Relaxed structures: Ag2TeBr6

In Ag2TeBr6, a fraction x of the Ag atoms was replaced by Li. Every composition used one cell of 9 atoms with 2 of these sites, and the atoms and the lattice relaxed.

Ag2TeBr6 (R-3), relaxed in HSE06+D3 (VASP):
{"group": "R-3", "cell": {"a": 7.085, "c": 18.859}, "sites": [["Ag", "6c", 0, 0, 0.3145], ["Br", "18f", 0.0118, 0.3632, 0.7494], ["Te", "3a", 0, 0, 0]]}

Ag2TeBr6 (R-3), relaxed in optB88-vdW (VASP):
{"group": "R-3", "cell": {"a": 7.089, "c": 18.338}, "sites": [["Ag", "6c", 0, 0, 0.3189], ["Br", "18f", 0.0053, 0.3562, 0.7534], ["Te", "3a", 0, 0, 0]]}

Ag2TeBr6 (R-3), relaxed in r2SCAN+rVV10 (our DFT code):
{"group": "R-3", "cell": {"a": 7.002, "c": 18.427}, "sites": [["Ag", "6c", 0, 0, 0.3199], ["Br", "18f", 0.0064, 0.3571, 0.7524], ["Te", "3a", 0, 0, 0]]}

Ag2TeBr6 (R-3), relaxed in LDA (SIESTA):
{"group": "R-3", "cell": {"a": 6.844, "c": 17.125}, "sites": [["Ag", "6c", 0, 0, 0.3224], ["Br", "18f", 0.0041, 0.6552, 0.2424], ["Te", "3a", 0, 0, 0]]}

LiAgTeBr6 (R3), relaxed in rVV10 (our DFT code):
{"group": "R3", "cell": {"a": 6.959, "c": 18.465}, "sites": [["Ag", "3a", 0, 0, 0.328], ["Br", "9b", 0.0059, 0.3568, 0.2473], ["Br", "9b", 0.011, 0.6759, 0.7535], ["Li", "3a", 0, 0, 0.669], ["Te", "3a", 0, 0, 0.0008]]}

LiAgTeBr6 (R3), relaxed in r2SCAN+D3(BJ) (our DFT code):
{"group": "R3", "cell": {"a": 6.876, "c": 18.755}, "sites": [["Ag", "3a", 0, 0, 0.3292], ["Br", "9b", 0.0009, 0.3531, 0.2499], ["Br", "9b", 0.0134, 0.6754, 0.7507], ["Li", "3a", 0, 0, 0.6683], ["Te", "3a", 0, 0, 0.0007]]}

LiAgTeBr6 (R3), relaxed in optB88-vdW (VASP):
{"group": "R3", "cell": {"a": 6.93, "c": 18.647}, "sites": [["Ag", "3a", 0, 0, 0.6716], ["Br", "9b", 0.0028, 0.6577, 0.5812], ["Br", "9b", 0.0215, 0.337, 0.0847], ["Li", "3a", 0, 0, 0.3312], ["Te", "3a", 0, 0, 0.9992]]}

LiAgTeBr6 (R3), relaxed in r2SCAN+rVV10 (our DFT code):
{"group": "R3", "cell": {"a": 6.864, "c": 18.696}, "sites": [["Ag", "3a", 0, 0, 0.329], ["Br", "9b", 0.0013, 0.3531, 0.2495], ["Br", "9b", 0.0128, 0.675, 0.7511], ["Li", "3a", 0, 0, 0.6685], ["Te", "3a", 0, 0, 0.0007]]}

LiAgTeBr6 (R3), relaxed in LDA (SIESTA):
{"group": "R3", "cell": {"a": 6.674, "c": 17.535}, "sites": [["Ag", "3a", 0, 0, 0.6712], ["Br", "9b", 0.0058, 0.6682, 0.9103], ["Br", "9b", 0.0209, 0.3464, 0.0892], ["Li", "3a", 0, 0, 0.3304], ["Te", "3a", 0, 0, 0.9998]]}

Li2TeBr6 (R-3), relaxed in rVV10 (our DFT code):
{"group": "R-3", "cell": {"a": 6.794, "c": 18.609}, "sites": [["Br", "18f", 0.0023, 0.6713, 0.4176], ["Li", "6c", 0, 0, 0.3327], ["Te", "3a", 0, 0, 0]]}

Li2TeBr6 (R-3), relaxed in r2SCAN+D3(BJ) (our DFT code):
{"group": "R-3", "cell": {"a": 6.736, "c": 18.819}, "sites": [["Br", "18f", 0.0004, 0.3352, 0.2513], ["Li", "6c", 0, 0, 0.3328], ["Te", "3a", 0, 0, 0]]}

Li2TeBr6 (R-3), relaxed in optB88-vdW (VASP):
{"group": "R-3", "cell": {"a": 6.783, "c": 18.746}, "sites": [["Br", "18f", 0.0007, 0.3312, 0.4165], ["Li", "6c", 0, 0, 0.3327], ["Te", "3a", 0, 0, 0]]}

Li2TeBr6 (R-3), relaxed in r2SCAN+rVV10 (our DFT code):
{"group": "R-3", "cell": {"a": 6.732, "c": 18.762}, "sites": [["Br", "18f", 0.0006, 0.6653, 0.2509], ["Li", "6c", 0, 0, 0.3328], ["Te", "3a", 0, 0, 0]]}

Li2TeBr6 (R-3), relaxed in LDA (SIESTA):
{"group": "R-3", "cell": {"a": 6.536, "c": 17.69}, "sites": [["Br", "18f", 0.0031, 0.3445, 0.0876], ["Li", "6c", 0, 0, 0.3324], ["Te", "3a", 0, 0, 0]]}
